Relaxed structures: Pna21 MgSiN2(100) on I-42d CuInSe2(110)

3 cells of MgSiN2(100) on 2 of CuInSe2(110), with [01-1] along [1-10]; the film is strained by +3.8% and −4.8% in the plane and −0.7% along its normal. The learned potential PET-MAD placed the film on the substrate, for up to three pairs of terminations. DFT then relaxed up to 6 Å on each side of the interface, with the rest of the substrate held and the rest of the film rigid, and the same atoms of each slab alone.

The interface (22 Cu, 22 In, 42 Mg, 84 N, 44 Se and 42 Si atoms), relaxed in r2SCAN+rVV10:
256
Lattice="4.7131 6.689 0 -9.4933 6.689 0 0 0 53.76" pbc="T T F"
Se -6.941 7.616 7.235
Se 0.162 7.616 7.235
Se -2.388 4.078 7.402
Se -4.778 10.767 7.402
In -9.012 6.515 8.106
In -1.908 6.515 8.106
Cu -6.826 9.763 8.123
Cu 0.277 9.763 8.123
Cu -6.184 6.815 9.344
Cu 0.919 6.815 9.344
Se -5.91 4.343 9.447
Se 1.193 4.343 9.447
In -1.187 3.265 9.549
In -3.577 9.954 9.549
Se -3.761 7.378 9.679
Se 3.342 7.378 9.679
Se -7.209 7.451 11.448
Se -0.106 7.451 11.448
In -4.744 3.377 11.571
In 2.359 3.377 11.571
Cu -2.399 6.683 11.554
Cu 4.705 6.683 11.554
Se -2.302 4.273 11.705
Se -4.692 10.962 11.705
Se -1.115 0.937 13.496
Se -3.506 7.626 13.496
Cu -1.195 3.345 13.619
In -5.942 6.689 13.619
In 1.161 6.689 13.619
Cu -3.585 10.034 13.619
Se 1.099 4.08 13.743
Se -1.291 10.769 13.743
Se -2.453 4.08 15.541
Se -4.843 10.769 15.541
In 0 0 15.665
Cu -4.747 3.344 15.665
Cu 2.357 3.344 15.665
In -2.39 6.689 15.665
Se -7.057 7.626 15.788
Se 0.046 7.626 15.788
Se -5.862 4.282 17.587
Se 1.241 4.282 17.587
In -1.195 3.345 17.71
Cu -5.942 6.689 17.71
Cu 1.161 6.689 17.71
In -3.585 10.034 17.71
Se -3.648 7.424 17.834
Se 3.455 7.424 17.834
Se -7.199 7.424 19.633
Se -0.096 7.424 19.633
Cu 0 0 19.756
In -4.747 3.344 19.756
In 2.357 3.344 19.756
Cu -2.39 6.689 19.756
Se -2.31 4.282 19.88
Se -4.701 10.971 19.88
Se -1.115 0.937 21.678
Se -3.506 7.626 21.678
Cu -1.195 3.345 21.802
In -5.942 6.689 21.802
In 1.161 6.689 21.802
Cu -3.585 10.034 21.802
Se 1.099 4.08 21.925
Se -1.291 10.769 21.925
Se -2.638 4.157 23.524
Se -4.783 10.76 23.723
Cu -7.038 10.01 23.774
In -2.338 6.747 23.858
In 4.635 6.652 23.894
Se -7.133 7.606 23.942
Cu -0.181 10.025 23.94
Se 0.113 7.626 24.017
In -1.164 3.361 25.444
Se 1.215 4.31 25.587
Cu -5.955 6.46 25.653
Se -3.819 7.482 25.862
Se -5.849 4.125 25.995
Cu 1.179 6.714 26.031
In -3.635 10.073 26.012
Se -1.211 0.862 26.159
Se -2.22 4.513 27.469
Se -5.35 11.342 27.517
Se -0.661 7.279 27.692
In 1.895 3.136 27.77
Se -6.78 7.28 27.769
In 0.519 9.604 27.842
Cu -3.176 7.258 28.113
Cu -9.174 6.942 28.205
N 1.043 3.573 29.688
Mg -1.028 3.804 29.686
N -4.005 3.509 29.91
N -3.984 7.401 29.897
Mg -5.421 10.499 29.928
Si -5.685 7.264 29.991
N -3.417 10.348 30.032
Si -0.79 7.104 30.137
Mg -1.336 10.469 30.118
N -8.759 7.396 30.163
Si 3.782 7.22 30.27
N 0.844 7.265 30.445
N -1.64 2.026 30.573
Mg -3.484 5.429 30.61
N -6.318 8.723 30.605
Si 1.453 2.222 30.692
Mg 1.384 5.364 30.687
N -1.595 8.464 30.699
Si -3.266 8.816 30.718
N -1.351 5.591 30.809
Si 1.333 8.848 30.789
Mg -3.391 12.208 30.751
N 3.428 5.667 30.898
N -6.05 5.813 30.865
N 1.032 2.345 32.394
Si -0.921 5.455 32.548
N -3.708 8.955 32.455
N 1.067 9.057 32.504
Mg -1.083 2.18 32.59
Si -5.66 5.519 32.579
Si 3.809 5.465 32.629
Mg -5.771 8.806 32.592
Mg -1.018 8.797 32.614
N 0.781 5.227 32.676
N -3.956 5.297 32.679
N -3.985 11.96 32.74
N -1.61 10.71 33.144
N -1.593 4.04 33.224
N -6.35 10.685 33.208
Si -3.295 3.838 33.336
Si 1.434 3.788 33.32
Mg 1.287 7.135 33.307
Si -3.319 10.459 33.299
Mg -3.371 7.141 33.375
Mg -8.168 7.166 33.368
N -6.089 6.936 33.514
N -1.293 6.91 33.492
N 3.401 6.937 33.494
N -3.681 3.591 35.024
N 1.054 3.591 35.024
N -3.703 10.28 35.024
Mg -1.033 3.82 35.163
Si -5.673 7.147 35.208
Si -0.938 7.147 35.208
Si 3.798 7.147 35.208
Mg -5.791 10.51 35.163
Mg -1.056 10.51 35.163
N -8.706 7.36 35.334
N -3.97 7.36 35.334
N 0.765 7.36 35.334
N -1.581 1.932 35.81
N -6.339 8.621 35.81
N -1.604 8.621 35.81
Si 1.448 2.142 35.938
Si -3.31 8.831 35.938
Si 1.426 8.831 35.938
Mg -3.405 5.468 35.976
Mg 1.33 5.468 35.976
Mg -3.428 12.157 35.976
N -6.06 5.692 36.118
N -1.325 5.692 36.118
N 3.411 5.692 36.118
N 1.054 2.348 37.639
N -3.703 9.037 37.639
N 1.032 9.037 37.639
Mg -1.024 2.123 37.78
Si -5.667 5.486 37.819
Si -0.931 5.486 37.819
Si 3.804 5.486 37.819
Mg -5.782 8.812 37.78
Mg -1.046 8.812 37.78
N -3.96 5.277 37.947
N 0.776 5.277 37.947
N -3.982 11.966 37.947
N -1.59 4.014 38.422
N -6.348 10.703 38.422
N -1.613 10.703 38.422
Si -3.294 3.802 38.549
Si 1.442 3.802 38.549
Si -3.316 10.491 38.549
Mg -8.148 7.166 38.593
Mg -3.412 7.166 38.593
Mg 1.323 7.166 38.593
N -6.059 6.935 38.732
N -1.323 6.935 38.732
N 3.412 6.935 38.732
N -3.681 3.591 40.251
N 1.054 3.591 40.251
N -3.703 10.28 40.251
Mg -1.033 3.82 40.39
Si -5.673 7.147 40.434
Si -0.938 7.147 40.434
Si 3.798 7.147 40.434
Mg -5.791 10.51 40.39
Mg -1.056 10.51 40.39
N -8.706 7.36 40.561
N -3.97 7.36 40.561
N 0.765 7.36 40.561
N -1.581 1.932 41.036
N -6.339 8.621 41.036
N -1.604 8.621 41.036
Si 1.448 2.142 41.165
Mg -3.405 5.468 41.203
Mg 1.33 5.468 41.203
Si -3.31 8.831 41.165
Si 1.426 8.831 41.165
Mg -3.428 12.157 41.203
N -6.06 5.692 41.344
N -1.325 5.692 41.344
N 3.411 5.692 41.344
N 1.057 2.359 42.876
N -3.701 9.048 42.876
N 1.034 9.048 42.876
Mg -1.027 2.129 43.017
Si -5.677 5.495 43.048
Si -0.942 5.495 43.048
Si 3.794 5.495 43.048
Mg -5.784 8.818 43.017
Mg -1.049 8.818 43.017
N -3.968 5.267 43.154
N 0.768 5.267 43.154
N -3.99 11.956 43.154
N -1.583 4.014 43.65
Mg -8.155 7.127 43.741
Mg -3.42 7.127 43.741
Mg 1.316 7.127 43.741
N -6.341 10.703 43.65
N -1.605 10.703 43.65
Si -3.279 3.827 43.752
Si 1.457 3.827 43.752
Si -3.301 10.516 43.752
N -6.049 6.955 43.93
N -1.314 6.955 43.93
N 3.422 6.955 43.93
N -3.686 3.617 45.497
N 1.05 3.617 45.497
N -3.708 10.306 45.497
Mg -1.025 3.868 45.691
Si -5.701 7.065 45.702
Si -0.966 7.065 45.702
Si 3.77 7.065 45.702
N -8.709 7.339 45.748
N -3.973 7.339 45.748
N 0.762 7.339 45.748
Mg -5.783 10.557 45.691
Mg -1.047 10.557 45.691
Si -7.927 8.773 45.993
Si -3.191 8.773 45.993
Si 1.544 8.773 45.993
N -1.554 1.941 46.211
N -6.312 8.63 46.211
N -1.576 8.63 46.211
Mg -3.369 5.525 46.517
Mg 1.367 5.525 46.517
N -6.038 5.654 46.548
N -1.303 5.654 46.548
N 3.433 5.654 46.548
Mg -3.391 12.214 46.517

The strained slab of Pna21 MgSiN2(100) alone (42 Mg, 84 N and 42 Si atoms), relaxed in r2SCAN+rVV10:
168
Lattice="4.7131 6.689 0 -9.4933 6.689 0 0 0 30.24" pbc="T T F"
N -3.664 3.639 6.751
N 1.071 3.639 6.751
Mg -0.998 3.773 6.772
N -3.687 10.328 6.751
Mg -5.756 10.462 6.772
Mg -1.021 10.462 6.772
N -8.678 7.35 7.088
N -3.943 7.35 7.088
N 0.793 7.35 7.088
Si -5.555 7.21 7.311
Si -0.82 7.21 7.311
Si 3.916 7.21 7.311
N -1.589 1.953 7.548
N -6.346 8.642 7.548
N -1.611 8.642 7.548
Si 1.419 2.226 7.594
Mg -3.398 5.426 7.603
Mg 1.337 5.426 7.603
Si -3.339 8.915 7.594
Si 1.396 8.915 7.594
Mg -3.421 12.115 7.603
N -6.068 5.675 7.808
N -1.332 5.675 7.808
N 3.403 5.675 7.808
N 1.065 2.332 9.366
N -3.693 9.021 9.366
N 1.043 9.021 9.366
Si -5.655 5.465 9.546
Si -0.919 5.465 9.546
Si 3.816 5.465 9.546
Mg -1.034 2.168 9.551
N -3.956 5.274 9.646
N 0.78 5.274 9.646
Mg -5.792 8.857 9.551
Mg -1.056 8.857 9.551
N -3.978 11.963 9.646
N -1.596 4.021 10.147
N -6.354 10.71 10.147
N -1.618 10.71 10.147
Si -3.304 3.795 10.249
Si 1.431 3.795 10.249
Si -3.327 10.484 10.249
Mg -8.153 7.163 10.282
Mg -3.418 7.163 10.282
Mg 1.317 7.163 10.282
N -6.061 6.934 10.426
N -1.326 6.934 10.426
N 3.41 6.934 10.426
N -3.684 3.592 11.959
N 1.052 3.592 11.959
N -3.706 10.281 11.959
Mg -1.036 3.822 12.098
Si -5.676 7.149 12.142
Si -0.94 7.149 12.142
Si 3.795 7.149 12.142
Mg -5.793 10.511 12.098
Mg -1.058 10.511 12.098
N -8.708 7.362 12.269
N -3.973 7.362 12.269
N 0.763 7.362 12.269
N -1.584 1.934 12.744
N -6.342 8.623 12.744
N -1.606 8.623 12.744
Si 1.446 2.144 12.872
Mg -3.408 5.47 12.911
Mg 1.328 5.47 12.911
Si -3.312 8.833 12.872
Si 1.423 8.833 12.872
Mg -3.43 12.159 12.911
N -6.063 5.694 13.052
N -1.327 5.694 13.052
N 3.408 5.694 13.052
N 1.052 2.35 14.573
N -3.706 9.039 14.573
N 1.029 9.039 14.573
Mg -1.027 2.125 14.714
Mg -5.784 8.814 14.714
Mg -1.049 8.814 14.714
Si -5.669 5.488 14.754
Si -0.934 5.488 14.754
Si 3.802 5.488 14.754
N -3.962 5.279 14.881
N 0.773 5.279 14.881
N -3.985 11.968 14.881
N -1.593 4.016 15.356
N -6.351 10.704 15.356
N -1.615 10.704 15.356
Si -3.296 3.804 15.483
Si 1.439 3.804 15.483
Mg -8.15 7.167 15.528
Mg -3.415 7.167 15.528
Mg 1.321 7.167 15.528
Si -3.319 10.493 15.483
N -6.061 6.937 15.666
N -1.326 6.937 15.666
N 3.409 6.937 15.666
N -3.684 3.592 17.186
N 1.052 3.592 17.186
N -3.706 10.281 17.186
Mg -1.036 3.822 17.325
Mg -5.793 10.511 17.325
Mg -1.058 10.511 17.325
Si -5.676 7.149 17.369
Si -0.94 7.149 17.369
Si 3.795 7.149 17.369
N -8.708 7.362 17.496
N -3.973 7.362 17.496
N 0.763 7.362 17.496
N -1.584 1.934 17.971
N -6.342 8.623 17.971
N -1.606 8.623 17.971
Si 1.446 2.144 18.099
Mg -3.408 5.47 18.137
Mg 1.328 5.47 18.137
Si -3.312 8.833 18.099
Si 1.423 8.833 18.099
Mg -3.43 12.159 18.137
N -6.063 5.694 18.279
N -1.327 5.694 18.279
N 3.408 5.694 18.279
N 1.054 2.36 19.811
N -3.703 9.049 19.811
N 1.032 9.049 19.811
Mg -1.029 2.131 19.952
Si -5.68 5.496 19.983
Si -0.944 5.496 19.983
Si 3.791 5.496 19.983
Mg -5.787 8.82 19.952
Mg -1.052 8.82 19.952
N -3.97 5.269 20.088
N 0.765 5.269 20.088
N -3.993 11.958 20.088
N -1.586 4.016 20.585
N -6.344 10.705 20.585
N -1.608 10.705 20.585
Si -3.281 3.829 20.687
Si 1.454 3.829 20.687
Mg -8.158 7.129 20.676
Mg -3.422 7.129 20.676
Mg 1.313 7.129 20.676
Si -3.304 10.518 20.687
N -6.052 6.957 20.865
N -1.316 6.957 20.865
N 3.419 6.957 20.865
N -3.689 3.619 22.431
N 1.047 3.619 22.431
N -3.711 10.307 22.431
Mg -1.027 3.87 22.625
Si -5.704 7.067 22.637
Si -0.968 7.067 22.637
Si 3.767 7.067 22.637
Mg -5.785 10.559 22.625
Mg -1.05 10.559 22.625
N -8.711 7.341 22.683
N -3.976 7.341 22.683
N 0.76 7.341 22.683
Si -7.929 8.775 22.928
Si -3.194 8.775 22.928
Si 1.541 8.775 22.928
N -1.557 1.943 23.145
N -6.314 8.632 23.145
N -1.579 8.632 23.145
Mg -3.371 5.527 23.452
Mg 1.364 5.527 23.452
N -6.041 5.655 23.483
N -1.305 5.655 23.483
N 3.43 5.655 23.483
Mg -3.393 12.216 23.452
